Relaxed structures: C2/m SrBi2O4(100) on R-3c PrAlO3(10-14)

3 cells of SrBi2O4(100) on 2 of PrAlO3(10-14), with [011] along [20-2-1]; the film is strained by +1.9% and +0.3% in the plane and −0.6% along its normal. The learned potential PET-MAD placed the film on the substrate, for up to three pairs of terminations. DFT then relaxed up to 6 Å on each side of the interface, with the rest of the substrate held and the rest of the film rigid, and the same atoms of each slab alone.

The interface (28 Al, 24 Bi, 132 O, 28 Pr and 12 Sr atoms), relaxed in r2SCAN+rVV10:
224
Lattice="0 7.5216 0 -10.6693 0 0 0 0 50.4" pbc="T T F"
O -8.996 3.665 6.965
O -3.661 3.665 6.965
O -7.012 7.427 6.968
O -1.678 7.427 6.968
O -10.628 1.766 7.936
Pr -8.011 1.765 7.922
O -5.293 1.766 7.936
Pr -2.676 1.765 7.922
Pr -7.994 5.529 7.921
O -5.375 5.53 7.935
Pr -2.659 5.529 7.921
O -0.04 5.53 7.935
Al -10.458 3.655 8.06
Al -5.123 3.655 8.06
Al -5.547 7.415 8.062
Al -0.212 7.415 8.062
O -6.769 3.612 9.08
O -1.434 3.612 9.08
O -9.237 7.373 9.085
O -3.902 7.373 9.085
O -9.479 3.704 9.57
O -4.144 3.704 9.57
O -6.528 7.465 9.572
O -1.194 7.465 9.572
Pr -10.66 1.772 10.677
O -8.099 1.779 10.657
Pr -5.325 1.772 10.677
O -2.764 1.779 10.657
Al -7.997 3.659 10.661
Al -2.663 3.659 10.661
O -7.904 5.539 10.658
Pr -5.345 5.533 10.677
O -2.569 5.539 10.658
Pr -0.01 5.533 10.677
Al -8.008 7.421 10.663
Al -2.673 7.421 10.663
O -6.546 3.567 11.871
O -1.211 3.567 11.871
O -9.458 7.328 11.873
O -4.124 7.328 11.873
O -6.798 0.008 12.151
O -1.463 0.008 12.151
O -9.207 3.768 12.152
O -3.872 3.768 12.152
O -10.449 1.789 13.344
Pr -8.002 1.789 13.344
O -5.114 1.789 13.344
Pr -2.667 1.789 13.344
Al -5.335 3.67 13.344
Al 0 3.67 13.344
Pr -8.002 5.55 13.344
O -5.555 5.55 13.344
Pr -2.667 5.55 13.344
O -0.22 5.55 13.344
Al -5.335 7.431 13.344
Al 0 7.431 13.344
O -6.778 3.525 14.56
O -1.444 3.525 14.56
O -9.226 7.286 14.56
O -3.891 7.286 14.56
O -6.558 0.077 14.779
O -1.224 0.077 14.779
O -9.446 3.837 14.779
O -4.111 3.837 14.779
O -8.222 1.812 15.995
Pr -5.335 1.812 15.995
O -2.888 1.812 15.995
Pr 0 1.812 15.995
Al -8.002 3.692 15.995
Al -2.667 3.692 15.995
O -7.782 5.573 15.995
Pr -5.335 5.573 15.995
O -2.447 5.573 15.995
Pr 0 5.573 15.995
Al -8.002 7.453 15.995
Al -2.667 7.453 15.995
O -6.558 3.548 17.211
O -1.224 3.548 17.211
O -9.446 7.308 17.211
O -4.111 7.308 17.211
O -6.778 0.099 17.43
O -1.444 0.099 17.43
O -9.226 3.86 17.43
O -3.891 3.86 17.43
O -10.449 1.835 18.646
Pr -8.002 1.835 18.646
O -5.114 1.835 18.646
Pr -2.667 1.835 18.646
Al -5.335 3.715 18.646
Al 0 3.715 18.646
Pr -8.002 5.596 18.646
O -5.555 5.596 18.646
Pr -2.667 5.596 18.646
O -0.22 5.596 18.646
Al -5.335 7.476 18.646
Al 0 7.476 18.646
O -6.828 3.612 19.809
O -1.49 3.624 19.819
O -9.174 7.361 19.803
O -3.844 7.355 19.814
O -6.522 0.081 20.137
O -9.484 3.845 20.135
O -1.183 0.065 20.156
O -4.151 3.853 20.153
O -8.148 1.86 21.314
Pr -5.297 1.864 21.295
O -2.798 1.858 21.271
Pr -0.013 1.879 21.301
Al -8 3.731 21.297
Al -2.67 3.721 21.336
O -7.876 5.617 21.338
Pr -5.354 5.634 21.288
Pr -0.022 5.624 21.282
Al -8.012 7.503 21.298
Al -2.674 7.516 21.335
O -2.546 5.623 21.375
O -9.529 7.459 22.35
O -6.497 3.652 22.368
O -1.164 3.685 22.384
O -4.192 7.452 22.365
O -6.824 0.055 22.891
O -9.2 3.805 22.897
O -1.502 0.096 22.973
O -3.85 3.761 22.967
Al -10.479 0.003 23.871
Al -5.535 3.736 23.888
Al -0.19 3.761 23.886
O -5.448 5.626 23.917
O -0.044 5.657 23.942
Al -5.166 7.492 23.865
O -10.592 1.9 23.99
Pr -8.019 1.884 23.97
O -5.291 1.852 24.017
Pr -8.005 5.631 23.982
Pr -2.636 5.638 24.004
Pr -2.703 1.892 24.286
O -6.982 3.727 24.983
O -1.573 3.815 25.032
O -3.77 7.4 24.993
O -9.029 7.513 24.96
O -2.811 1.936 26.858
Bi -4.176 3.82 27.247
Bi -0.464 1.264 27.272
O -8.861 4.656 27.387
Bi -7.644 6.419 27.405
O -1.765 7.085 27.471
Bi -3.97 0.238 27.617
Bi -7.472 2.878 27.694
O -5.322 2.115 27.771
O -6.221 4.631 27.821
Bi -0.38 5.291 27.762
O -9.776 7.095 27.84
O -3.452 4.329 29.062
O -0.311 1.995 29.157
O -7.261 6.934 29.323
O -3.782 0.392 29.663
O -7.574 2.872 29.722
O -0.344 5.341 29.781
Sr -2.518 2.321 30.418
Sr -6.148 4.815 30.427
Sr -9.639 7.309 30.429
Sr -6.11 0.997 30.805
Sr -2.588 5.981 30.824
Sr -9.75 3.436 30.884
O -1.193 0.425 31.518
O -4.758 2.97 31.507
O -8.341 5.407 31.522
O -8.542 1.347 32.029
O -1.429 3.854 32.029
O -4.986 6.361 32.029
Bi -1.179 0.482 33.522
Bi -4.735 2.989 33.522
Bi -8.292 5.496 33.522
O -3.346 1.174 33.646
O -6.902 3.682 33.646
O -10.459 6.189 33.646
O -5.978 1.211 33.66
O -9.534 3.718 33.66
O -2.421 6.225 33.66
Bi -8.126 1.935 33.94
Bi -1.013 4.442 33.94
Bi -4.57 6.95 33.94
Bi -2.737 2.035 36.82
Bi -6.293 4.542 36.82
Bi -9.85 7.049 36.82
O -3.962 0.287 37.11
O -1.331 0.251 37.1
O -7.518 2.794 37.11
O -4.887 2.759 37.1
O -8.443 5.266 37.1
O -0.405 5.302 37.11
Bi -6.127 0.98 37.237
Bi -9.683 3.488 37.237
Bi -2.57 5.995 37.237
O -9.432 0.115 38.729
O -2.319 2.622 38.729
O -5.876 5.129 38.729
O -6.099 1.03 39.252
O -9.656 3.537 39.252
O -2.543 6.045 39.252
Sr -1.154 0.489 39.901
Sr -4.71 2.996 39.901
Sr -8.267 5.504 39.901
Sr -8.338 1.637 40.369
Sr -1.225 4.145 40.369
Sr -4.782 6.652 40.369
O -3.384 1.104 41.025
O -6.94 3.611 41.025
O -10.497 6.118 41.025
O -0.065 2.015 41.52
O -3.621 4.522 41.52
O -7.177 7.029 41.52
Bi -3.384 1.108 43.039
Bi -6.94 3.616 43.039
Bi -10.497 6.123 43.039
O -5.549 1.807 43.096
O -8.183 1.85 43.134
O -9.105 4.314 43.096
O -1.071 4.357 43.134
O -1.992 6.822 43.096
O -4.627 6.865 43.134
Bi -6.773 0.082 43.418
Bi -10.329 2.589 43.418
Bi -3.216 5.097 43.418

The strained slab of C2/m SrBi2O4(100) alone (24 Bi, 48 O and 12 Sr atoms), relaxed in r2SCAN+rVV10:
84
Lattice="0 7.5216 0 -10.6693 0 0 0 0 30.24" pbc="T T F"
Bi -0.574 1.353 7.071
Bi -4.13 3.86 7.071
Bi -7.687 6.366 7.071
O -5.343 2.14 7.423
O -2.708 2.101 7.382
O -8.9 4.646 7.423
O -6.265 4.608 7.382
O -9.822 7.115 7.382
O -1.787 7.154 7.423
Bi -3.954 0.336 7.486
Bi -7.511 2.843 7.486
Bi -0.398 5.35 7.486
O -0.145 1.958 8.953
O -3.702 4.465 8.953
O -7.258 6.973 8.953
O -3.947 0.351 9.492
O -7.504 2.858 9.492
O -0.391 5.366 9.492
Sr -2.547 2.331 10.125
Sr -6.104 4.838 10.125
Sr -9.661 7.345 10.125
Sr -6.175 0.969 10.612
Sr -9.732 3.477 10.611
Sr -2.619 5.984 10.612
O -1.226 0.436 11.252
O -4.783 2.943 11.252
O -8.339 5.45 11.252
O -8.569 1.346 11.768
O -1.456 3.853 11.768
O -5.013 6.361 11.768
Bi -1.206 0.481 13.26
Bi -4.762 2.988 13.26
Bi -8.318 5.495 13.26
O -6.005 1.21 13.399
O -3.373 1.174 13.385
O -9.561 3.717 13.399
O -6.929 3.681 13.385
O -10.485 6.188 13.385
O -2.448 6.224 13.399
Bi -8.153 1.935 13.678
Bi -1.04 4.442 13.678
Bi -4.596 6.949 13.678
Bi -2.764 2.034 16.559
Bi -6.32 4.541 16.559
Bi -9.877 7.049 16.559
O -3.988 0.286 16.849
O -1.357 0.251 16.839
O -7.545 2.794 16.849
O -4.914 2.758 16.839
O -8.47 5.265 16.839
O -0.432 5.301 16.849
Bi -6.154 0.98 16.976
Bi -9.71 3.487 16.976
Bi -2.597 5.994 16.976
O -9.459 0.114 18.467
O -2.346 2.621 18.467
O -5.902 5.128 18.467
O -6.126 1.03 18.991
O -9.683 3.537 18.991
O -2.57 6.044 18.991
Sr -1.18 0.489 19.639
Sr -4.737 2.996 19.639
Sr -8.293 5.503 19.639
Sr -8.365 1.637 20.108
Sr -1.252 4.144 20.108
Sr -4.808 6.651 20.108
O -3.411 1.103 20.764
O -6.967 3.611 20.764
O -10.524 6.118 20.764
O -0.091 2.014 21.258
O -3.648 4.521 21.258
O -7.204 7.029 21.258
Bi -3.41 1.108 22.777
O -5.576 1.807 22.834
Bi -6.967 3.615 22.777
O -9.132 4.314 22.834
Bi -10.523 6.122 22.777
O -2.019 6.821 22.834
O -8.21 1.85 22.873
O -1.097 4.357 22.873
O -4.654 6.864 22.873
Bi -6.799 0.082 23.157
Bi -10.356 2.589 23.157
Bi -3.243 5.096 23.157
